Relaxed structures from a DFT study of W on In's site next to Zn on Ga's site in InGaZnO4 (P2/m)

They can include metastable forms and reference structures, such as a clean host or a free molecule. Learned potentials proposed many of the starting structures, and made any amorphous part.

A periodic cell (Ga23In23O96WZn25, net moment 2 μB), relaxed in DD-r2SCAN (24.7% exact exchange):
168
Lattice="-9.4467 3.2725 -8.5453 -1.9887 -9.8174 8.5453 -7.7065 6.545 8.5453" pbc="T T T"
O -11.377 4.904 -5.401
O -8.542 3.26 -5.252
In -10.446 0.003 -4.264
In -10.439 3.269 -4.27
In -7.589 1.638 -4.17
O -6.595 -0.031 -3.257
O -12.336 3.273 -3.284
O -9.511 -1.653 -3.174
O -9.544 1.637 -3.155
Zn -12.365 0.002 -1.314
Zn -12.364 3.276 -1.314
Ga -9.506 4.923 -1.256
Zn -12.368 6.546 -1.306
Ga -9.509 -1.643 -1.248
Zn -6.657 -0.008 -1.241
Ga -9.504 1.639 -1.189
Ga -3.777 1.631 -1.228
Zn -6.659 3.28 -1.239
Ga -15.216 8.177 -1.22
O -10.416 -0.029 -1.069
O -4.656 -0.015 -1.071
O -7.669 1.636 -1.078
O -10.414 3.311 -1.069
O -10.404 -3.279 -1.018
O -7.693 -1.668 -0.945
O -13.379 1.64 -0.911
O -13.379 4.907 -0.907
O -9.562 1.64 0.817
O -9.489 -4.921 0.926
O -3.754 -1.653 0.897
O -3.767 1.627 0.911
O -15.206 4.914 0.917
O -15.204 8.173 0.908
O -12.47 -3.274 1.032
O -6.757 -3.28 1.035
O -9.489 -1.626 0.955
O -6.701 -0.079 0.98
O -1.028 -0.008 1.019
O -6.706 3.354 0.989
O -9.494 4.91 0.956
O -12.471 6.552 1.036
O -12.457 0 1.058
O -12.46 3.276 1.061
Ga -7.657 -4.913 1.23
Ga -13.365 -1.634 1.218
Ga -7.652 -1.634 1.223
Ga -1.931 -1.641 1.23
Ga -13.363 1.636 1.223
Zn -7.649 1.636 1.24
Ga -13.369 4.91 1.223
Zn -10.498 -6.557 1.327
Zn -10.498 -3.273 1.284
Zn -4.793 -3.267 1.299
Zn -10.486 0.022 1.28
Zn -4.785 -0.014 1.288
Zn -10.487 3.258 1.278
Zn -16.214 6.548 1.339
O -1.943 -1.637 3.148
O -7.654 -4.903 3.158
O -13.361 -1.629 3.156
O -7.674 -1.614 3.181
O -13.377 1.632 3.161
O -13.366 4.902 3.155
O -7.68 4.89 3.185
O -13.386 8.184 3.176
O -10.533 -3.255 3.263
O -4.833 -3.265 3.269
O -4.817 0.002 3.267
O -10.501 0.138 3.309
O -7.731 1.636 3.292
O -10.501 3.132 3.306
O -16.259 3.272 3.274
O -4.812 3.268 3.273
O -10.545 6.533 3.271
O -16.251 6.556 3.301
In -12.426 -3.272 4.249
In -6.719 -6.543 4.29
In -9.567 -4.906 4.275
In -3.86 -4.908 4.269
In -6.713 -3.269 4.274
In -15.288 -1.639 4.271
In -9.567 -1.634 4.259
In -3.853 -1.634 4.264
In -12.445 0.003 4.273
In -6.69 0.006 4.272
In -15.302 1.633 4.271
W -9.555 1.637 4.292
In -3.839 1.635 4.261
In -12.447 3.268 4.264
In -6.691 3.266 4.271
In -15.291 4.909 4.287
In -9.571 4.909 4.262
In -12.435 6.545 4.279
O -8.59 -6.512 5.292
O -2.886 -6.545 5.269
O -14.306 -3.27 5.264
O -2.899 -3.272 5.26
O -8.6 -3.248 5.268
O -14.323 0 5.271
O -8.643 0.112 5.261
O -8.644 3.159 5.259
O -14.319 3.256 5.268
O -5.761 -8.186 5.382
O -11.489 -4.887 5.363
O -5.765 -4.897 5.389
O -11.46 -1.615 5.36
O -5.776 -1.628 5.394
O -17.212 1.635 5.389
O -11.414 1.635 5.355
O -5.743 1.634 5.396
O -11.456 4.876 5.356
Zn -2.923 -6.542 7.242
Zn -8.64 -3.27 7.244
Zn -14.364 -0.006 7.25
Zn -14.365 3.266 7.244
Ga -5.766 -4.909 7.321
Ga -11.48 -1.626 7.307
Ga -5.767 -1.637 7.327
Zn -8.641 0.009 7.268
Ga -17.208 1.631 7.322
Ga -11.48 1.637 7.314
Ga -5.764 1.638 7.323
Zn -8.636 3.261 7.27
Ga -11.475 4.898 7.306
Zn -8.634 6.544 7.252
O -6.651 -6.546 7.496
O -12.388 -3.255 7.506
O -6.673 -3.271 7.521
O -18.105 -0.005 7.507
O -12.387 0.009 7.477
O -6.68 0.001 7.504
O -12.388 3.263 7.479
O -6.68 3.269 7.488
O -3.93 -8.182 7.621
O -9.681 -4.874 7.606
O -3.932 -4.901 7.627
O -15.375 -1.642 7.613
O -9.651 -1.623 7.604
O -15.377 1.628 7.626
O -9.658 1.636 7.649
O -9.642 4.895 7.595
O -5.747 -4.903 9.469
O -11.475 -1.623 9.454
O -5.753 -1.633 9.466
O -11.486 1.637 9.461
O -8.75 -3.26 9.587
O -14.46 -0.008 9.573
O -8.741 -0.001 9.58
O -8.73 3.271 9.574
Ga -3.925 -8.186 9.759
Zn -6.775 -6.545 9.834
Ga -9.644 -4.908 9.77
Zn -12.49 -3.265 9.838
Zn -6.777 -3.276 9.842
Ga -15.368 -1.638 9.798
Ga -9.648 -1.632 9.78
Ga -9.651 1.639 9.775
Zn -12.497 0.004 9.857
Zn -6.77 0.002 9.852
O -9.655 -1.64 11.707
O -9.653 1.639 11.696
O -6.82 -3.279 11.82
O -12.537 -0.001 11.824
In -8.705 -3.276 12.824
In -11.566 -1.639 12.825
In -8.708 -0.001 12.809
O -10.595 -3.288 13.818
O -7.766 -4.917 13.932

A periodic cell (Ga23In23O96WZn25, charge +2), relaxed in r2SCAN:
168
Lattice="-9.5138 3.2959 -8.5977 -2.0024 -9.8877 8.5977 -7.7605 6.5918 8.5977" pbc="T T T"
O -11.454 4.971 -5.428
O -8.59 3.306 -5.308
In -10.48 -0.01 -4.286
In -7.638 1.639 -4.304
In -10.475 3.312 -4.262
O -12.434 3.244 -3.38
O -6.626 0.001 -3.299
O -9.571 -1.664 -3.187
O -9.531 1.643 -3.152
Zn -12.511 0.032 -1.372
Zn -12.486 3.261 -1.387
Ga -9.59 -1.647 -1.261
Zn -6.698 -0.003 -1.337
Zn -6.697 3.296 -1.317
Zn -12.466 6.587 -1.254
Ga -9.574 1.638 -1.22
Ga -3.818 1.629 -1.226
Ga -9.568 4.941 -1.199
Ga -15.336 8.255 -1.2
O -10.527 -0.016 -1.085
O -10.499 3.296 -1.056
O -10.468 -3.301 -1.001
O -4.703 -0.07 -0.953
O -7.738 -1.638 -0.944
O -13.434 1.647 -0.873
O -7.702 1.638 -0.916
O -13.477 4.917 -0.936
O -6.776 -3.287 0.936
O -9.566 1.626 0.885
O -3.817 1.636 0.933
O -9.546 4.937 0.915
O -15.31 4.961 0.915
O -15.323 8.25 0.922
O -9.546 -4.933 0.995
O -12.563 -3.252 0.965
O -9.553 -1.634 0.96
O -12.578 -0.099 0.963
O -1.032 0.017 0.995
O -6.777 3.291 1.022
O -12.555 6.598 1.021
O -6.814 -0.024 1.085
O -12.551 3.29 1.084
Ga -7.703 -4.913 1.186
Zn -4.831 -3.294 1.207
Ga -7.708 -1.67 1.153
Ga -1.911 -1.654 1.215
Ga -13.461 1.623 1.169
Ga -7.714 1.646 1.216
Ga -13.464 4.931 1.195
Zn -10.576 -6.579 1.304
Zn -10.566 -3.292 1.299
Zn -10.608 -0.002 1.295
Zn -4.836 -0.012 1.286
Zn -10.589 3.287 1.26
Zn -16.331 6.591 1.312
Ga -13.425 -1.667 1.459
O -3.773 -1.678 1.489
O -13.423 1.584 3.146
O -13.475 4.954 3.143
O -13.477 8.258 3.15
O -7.645 -4.743 3.187
O -7.642 -1.867 3.178
O -1.716 -1.633 3.154
O -7.734 1.658 3.167
O -10.592 3.29 3.248
O -7.697 4.923 3.178
O -10.614 -3.285 3.315
O -5.179 -3.325 3.307
O -13.452 -1.665 3.302
O -10.64 0.008 3.286
O -4.951 0.003 3.33
O -16.363 3.308 3.263
O -4.854 3.294 3.32
O -16.348 6.579 3.29
O -10.598 6.621 3.259
In -3.738 -1.62 3.884
In -15.386 1.632 4.199
In -12.526 3.277 4.174
In -9.621 4.937 4.235
In -12.523 6.597 4.211
In -6.789 -6.615 4.268
In -9.647 -4.944 4.271
W -6.751 -3.255 4.329
In -9.687 -1.635 4.283
In -6.795 0.057 4.311
In -9.655 1.663 4.296
In -3.885 1.65 4.334
In -6.768 3.303 4.338
In -15.382 4.932 4.289
In -12.522 -3.31 4.392
In -15.419 -1.653 4.378
In -12.514 0.022 4.386
In -3.834 -4.991 4.57
O -2.998 -3.16 5.154
O -2.82 -6.697 5.334
O -8.645 -6.557 5.273
O -8.514 -3.292 5.257
O -6.109 -1.88 5.35
O -14.441 0.022 5.315
O -8.666 -0.046 5.263
O -14.392 3.275 5.277
O -8.686 3.298 5.331
O -11.571 4.942 5.312
O -5.832 -8.262 5.425
O -11.537 -4.935 5.443
O -6.122 -4.715 5.352
O -14.432 -3.311 5.363
O -17.299 1.639 5.391
O -5.823 1.646 5.437
O -11.568 1.697 5.432
O -11.547 -1.646 5.458
O -4.035 -4.949 7.066
Zn -14.47 3.293 7.241
Ga -11.583 4.941 7.154
Zn -2.944 -6.595 7.327
Zn -8.704 -3.302 7.337
Zn -14.458 0.02 7.281
Zn -8.709 0 7.292
Ga -17.331 1.65 7.312
Zn -8.718 3.286 7.318
Zn -8.717 6.581 7.316
Ga -11.573 -1.624 7.41
Ga -11.568 1.662 7.37
Ga -5.834 1.652 7.398
O -6.721 -6.604 7.509
Ga -5.834 -4.952 7.488
Zn -5.865 -1.666 7.491
O -12.494 0.028 7.544
O -9.717 -4.951 7.643
O -12.475 -3.285 7.583
O -18.248 0.025 7.577
O -6.789 0.06 7.577
O -6.739 3.318 7.565
O -12.456 3.357 7.622
O -3.982 -8.241 7.682
O -6.801 -3.401 7.713
O -9.718 -1.655 7.668
O -15.474 -1.616 7.7
O -15.495 1.647 7.688
O -9.737 1.633 7.672
O -9.833 4.937 7.76
O -5.671 -5.018 9.494
O -11.577 -1.596 9.535
O -11.574 1.659 9.544
O -8.794 3.271 9.611
O -8.83 -3.302 9.651
O -5.803 -1.658 9.663
O -14.542 0.034 9.722
O -8.827 0 9.684
Ga -3.96 -8.233 9.826
Ga -9.703 -4.955 9.837
Ga -9.721 -1.651 9.848
Ga -15.47 -1.632 9.797
Zn -12.571 -3.286 9.875
Zn -6.82 -3.323 9.881
Zn -6.825 0.005 9.854
Ga -9.726 1.643 9.871
Zn -6.817 -6.606 9.953
Zn -12.576 0.038 9.998
O -9.734 -1.68 11.781
O -9.76 1.661 11.819
O -6.862 -3.36 11.868
O -12.616 0.109 12.026
In -8.741 -0.021 12.838
In -8.761 -3.306 12.902
In -11.633 -1.675 12.935
O -10.677 -3.346 13.934
O -7.822 -4.939 14.054

A periodic cell (Ga23In23O96WZn25, charge +1, net moment 1 μB), relaxed in r2SCAN:
168
Lattice="-9.5138 3.2959 -8.5977 -2.0024 -9.8877 8.5977 -7.7605 6.5918 8.5977" pbc="T T T"
O -11.481 4.938 -5.433
O -8.605 3.306 -5.307
In -10.513 0.003 -4.291
In -7.635 1.648 -4.288
In -10.514 3.287 -4.317
O -6.662 -0.015 -3.279
O -12.414 3.297 -3.299
O -9.556 -1.658 -3.176
O -9.567 1.65 -3.174
Zn -12.458 -0.005 -1.31
Zn -6.698 -0.005 -1.298
Zn -12.451 3.298 -1.328
Zn -6.703 3.299 -1.29
Zn -12.451 6.584 -1.304
Ga -9.567 -1.655 -1.246
Ga -9.567 1.644 -1.236
Ga -3.804 1.653 -1.237
Ga -9.58 4.939 -1.221
Ga -15.325 8.242 -1.219
O -10.498 -3.287 -1.011
O -10.469 -0.008 -1.03
O -4.717 0.003 -1.041
O -10.487 3.278 -1.017
O -7.722 -1.669 -0.923
O -7.726 1.643 -0.915
O -13.487 1.659 -0.919
O -13.474 4.928 -0.918
O -9.561 -4.93 0.932
O -3.803 -1.657 0.909
O -3.804 1.643 0.923
O -15.316 4.945 0.923
O -15.31 8.24 0.914
O -6.787 -3.312 1.021
O -9.553 -1.644 0.969
O -12.532 -0.005 0.967
O -6.79 -0.007 1.02
O -1.036 0.002 1.042
O -9.557 1.636 0.957
O -6.792 3.287 1.036
O -9.549 4.914 0.963
O -12.574 6.592 1.046
O -12.563 -3.279 1.117
O -12.562 3.276 1.101
Ga -7.696 -1.658 1.211
Ga -13.458 -1.632 1.202
Ga -1.949 -1.647 1.218
Ga -13.447 1.626 1.182
Ga -7.704 1.642 1.226
Ga -13.47 4.94 1.233
Zn -10.576 -6.592 1.306
Ga -7.717 -4.946 1.257
Zn -10.586 -3.29 1.302
Zn -4.819 -3.291 1.332
Zn -10.576 -0.001 1.282
Zn -4.815 -0.004 1.299
Zn -10.577 3.286 1.317
Zn -16.333 6.594 1.307
O -7.728 -4.929 3.194
O -1.953 -1.656 3.164
O -7.697 -1.648 3.16
O -13.425 -1.488 3.203
O -13.331 1.443 3.216
O -7.71 1.637 3.177
O -13.473 4.928 3.183
O -7.702 4.933 3.192
O -13.477 8.235 3.195
O -10.638 -3.252 3.318
O -4.866 -3.29 3.302
O -10.756 0.04 3.308
O -4.858 -0.007 3.281
O -16.354 3.293 3.292
O -10.632 3.267 3.32
O -4.859 3.291 3.29
O -16.374 6.597 3.288
O -10.635 6.568 3.284
In -9.597 -1.648 4.239
In -6.761 -6.591 4.307
In -9.642 -4.945 4.329
In -3.884 -4.942 4.297
In -12.54 -3.331 4.262
In -6.76 -3.3 4.317
In -15.421 -1.662 4.31
In -3.877 -1.65 4.294
W -12.512 -0.016 4.328
In -6.751 -0.001 4.297
In -3.889 1.638 4.292
In -15.428 1.654 4.326
In -9.617 1.66 4.302
In -12.508 3.314 4.304
In -6.761 3.295 4.312
In -15.395 4.947 4.292
In -9.635 4.954 4.299
In -12.514 6.595 4.315
O -8.661 -6.594 5.326
O -2.909 -6.6 5.284
O -14.403 -3.276 5.28
O -8.679 -3.274 5.315
O -2.905 -3.293 5.318
O -11.715 -1.438 5.277
O -14.262 -0.004 5.277
O -8.7 -0.021 5.274
O -14.395 3.246 5.281
O -8.668 3.297 5.315
O -5.794 -8.233 5.424
O -11.577 -4.935 5.415
O -5.814 -4.939 5.434
O -5.816 -1.644 5.424
O -11.661 1.484 5.382
O -5.81 1.641 5.429
O -17.324 1.651 5.438
O -11.563 4.932 5.428
Zn -2.948 -6.594 7.245
Zn -8.71 -3.289 7.31
Zn -14.457 0 7.338
Zn -8.723 -0.014 7.291
Zn -14.452 3.276 7.294
Zn -8.706 3.294 7.305
Zn -8.705 6.604 7.276
Ga -5.816 -4.943 7.366
Ga -5.822 -1.645 7.355
Ga -11.594 1.631 7.427
Ga -5.813 1.644 7.379
Ga -17.34 1.651 7.381
Ga -11.565 4.944 7.372
Zn -11.601 -1.643 7.475
O -12.477 3.291 7.508
O -6.723 -6.586 7.582
O -12.526 -3.366 7.589
O -6.715 -3.294 7.587
O -15.473 -1.647 7.631
O -18.248 0.003 7.574
O -6.734 -0.006 7.57
O -15.491 1.642 7.645
O -9.743 1.643 7.603
O -6.723 3.294 7.558
O -3.954 -8.221 7.701
O -3.967 -4.961 7.682
O -9.731 -4.944 7.678
O -9.663 -1.651 7.736
O -12.549 0.069 7.673
O -9.716 4.956 7.674
O -11.533 1.686 9.544
O -5.789 -4.942 9.567
O -5.779 -1.649 9.587
O -8.793 3.294 9.605
O -8.773 -3.321 9.674
O -11.551 -1.655 9.674
O -14.592 -0.002 9.655
O -8.788 0.03 9.652
Ga -3.958 -8.24 9.81
Ga -9.707 -4.951 9.841
Ga -9.695 -1.65 9.797
Zn -6.821 -6.597 9.899
Zn -12.58 -3.307 9.873
Zn -6.813 -3.296 9.921
Ga -15.474 -1.654 9.857
Zn -12.579 0.007 9.877
Zn -6.822 0.003 9.9
Ga -9.699 1.657 9.859
O -9.665 -1.647 11.771
O -9.705 1.664 11.789
O -6.817 -3.286 11.931
O -12.638 0.028 11.876
In -11.639 -1.645 12.814
In -8.771 -3.291 12.898
In -8.763 0.001 12.882
O -10.675 -3.275 13.897
O -7.81 -4.933 14.025

A periodic cell (Ga23In23O96WZn25, net moment 2 μB), relaxed in r2SCAN:
168
Lattice="-9.5138 3.2959 -8.5977 -2.0024 -9.8877 8.5977 -7.7605 6.5918 8.5977" pbc="T T T"
O -11.458 4.939 -5.438
O -8.602 3.284 -5.293
In -10.52 0.002 -4.292
In -10.513 3.293 -4.298
In -7.641 1.65 -4.2
O -6.642 -0.031 -3.27
O -12.422 3.296 -3.297
O -9.577 -1.664 -3.19
O -9.61 1.649 -3.174
Ga -9.578 -1.653 -1.251
Zn -12.452 0.002 -1.319
Zn -12.45 3.299 -1.319
Ga -9.575 4.958 -1.259
Zn -12.456 6.593 -1.311
Zn -6.705 -0.005 -1.248
Ga -3.806 1.642 -1.232
Ga -9.569 1.651 -1.197
Zn -6.707 3.301 -1.246
Ga -15.325 8.236 -1.223
O -10.494 -0.027 -1.072
O -4.696 -0.017 -1.073
O -7.72 1.648 -1.081
O -10.491 3.333 -1.072
O -10.483 -3.301 -1.017
O -7.745 -1.678 -0.946
O -13.469 1.652 -0.913
O -13.469 4.941 -0.909
O -9.627 1.652 0.821
O -9.558 -4.955 0.929
O -3.784 -1.665 0.899
O -3.798 1.638 0.914
O -15.317 4.949 0.918
O -15.315 8.23 0.911
O -12.553 -3.297 1.032
O -6.799 -3.301 1.035
O -9.56 -1.634 0.959
O -6.748 -0.072 0.986
O -1.031 -0.008 1.019
O -6.753 3.371 0.996
O -9.566 4.943 0.958
O -12.552 6.598 1.036
O -12.538 0 1.061
O -12.54 3.299 1.065
Ga -7.709 -4.947 1.232
Ga -1.944 -1.653 1.233
Ga -13.459 -1.645 1.222
Ga -7.705 -1.643 1.226
Ga -13.456 1.648 1.227
Ga -13.461 4.945 1.226
Zn -10.572 -6.603 1.33
Zn -10.572 -3.295 1.288
Zn -4.826 -3.291 1.305
Zn -10.558 0.026 1.287
Zn -4.82 -0.015 1.293
Zn -7.705 1.648 1.251
Zn -10.559 3.278 1.284
Zn -16.328 6.594 1.344
O -7.707 -4.938 3.173
O -13.456 -1.641 3.172
O -7.73 -1.625 3.198
O -1.957 -1.649 3.164
O -13.476 1.643 3.177
O -13.462 4.938 3.171
O -7.737 4.924 3.202
O -13.482 8.243 3.19
O -10.607 -3.277 3.275
O -4.867 -3.289 3.283
O -4.85 0.002 3.28
O -10.571 0.151 3.325
O -7.799 1.647 3.313
O -10.571 3.142 3.321
O -16.375 3.296 3.287
O -4.845 3.291 3.285
O -16.365 6.603 3.314
O -10.618 6.58 3.283
In -6.766 -6.589 4.315
In -9.634 -4.94 4.298
In -3.888 -4.943 4.296
In -12.513 -3.295 4.275
In -6.76 -3.293 4.3
In -15.396 -1.651 4.297
In -9.634 -1.645 4.285
In -3.88 -1.646 4.29
In -12.534 0.004 4.3
In -6.735 0.005 4.302
In -15.411 1.645 4.298
W -9.621 1.649 4.318
In -3.865 1.647 4.288
In -12.536 3.291 4.29
In -6.737 3.289 4.301
In -15.399 4.944 4.313
In -9.639 4.943 4.288
In -12.523 6.592 4.303
O -8.651 -6.558 5.331
O -2.907 -6.592 5.31
O -14.406 -3.293 5.304
O -8.661 -3.271 5.308
O -2.919 -3.295 5.299
O -14.426 0 5.311
O -8.709 0.122 5.298
O -8.71 3.171 5.296
O -14.422 3.28 5.308
O -5.802 -8.245 5.419
O -11.568 -4.922 5.399
O -5.806 -4.933 5.426
O -11.536 -1.627 5.395
O -5.814 -1.643 5.432
O -17.334 1.647 5.426
O -11.481 1.648 5.386
O -5.779 1.646 5.434
O -11.534 4.912 5.39
Zn -2.945 -6.588 7.29
Zn -8.701 -3.295 7.291
Zn -14.465 -0.006 7.298
Zn -8.702 0.01 7.314
Zn -14.466 3.291 7.292
Zn -8.697 3.282 7.316
Zn -8.695 6.59 7.3
Ga -5.808 -4.945 7.371
Ga -11.56 -1.637 7.356
Ga -5.809 -1.649 7.377
Ga -17.33 1.643 7.371
Ga -11.559 1.649 7.36
Ga -5.805 1.649 7.373
Ga -11.556 4.933 7.355
O -6.705 -6.594 7.548
O -12.478 0.01 7.523
O -12.479 3.286 7.525
O -6.733 3.292 7.536
O -12.479 -3.278 7.558
O -6.727 -3.296 7.573
O -18.238 -0.004 7.56
O -6.734 0.001 7.552
O -9.706 4.929 7.644
O -3.956 -8.241 7.67
O -9.746 -4.911 7.658
O -3.957 -4.935 7.677
O -15.48 -1.654 7.666
O -9.713 -1.634 7.653
O -15.482 1.641 7.676
O -9.722 1.647 7.703
O -5.791 -4.939 9.524
O -11.558 -1.633 9.507
O -5.797 -1.645 9.519
O -11.571 1.649 9.516
O -8.807 -3.286 9.642
O -14.555 -0.007 9.624
O -8.797 -0.002 9.635
O -8.786 3.293 9.629
Ga -3.953 -8.244 9.815
Ga -9.712 -4.946 9.825
Ga -9.714 -1.645 9.836
Ga -9.718 1.65 9.831
Zn -6.825 -6.593 9.892
Zn -12.576 -3.288 9.894
Zn -6.825 -3.3 9.899
Ga -15.474 -1.65 9.851
Zn -12.584 0.004 9.916
Zn -6.817 0.002 9.91
O -9.724 -1.652 11.777
O -9.722 1.65 11.766
O -6.868 -3.302 11.885
O -12.625 -0.002 11.891
In -8.767 -3.299 12.903
In -11.647 -1.651 12.905
In -8.77 -0.001 12.888
O -10.669 -3.313 13.911
O -7.818 -4.95 14.021
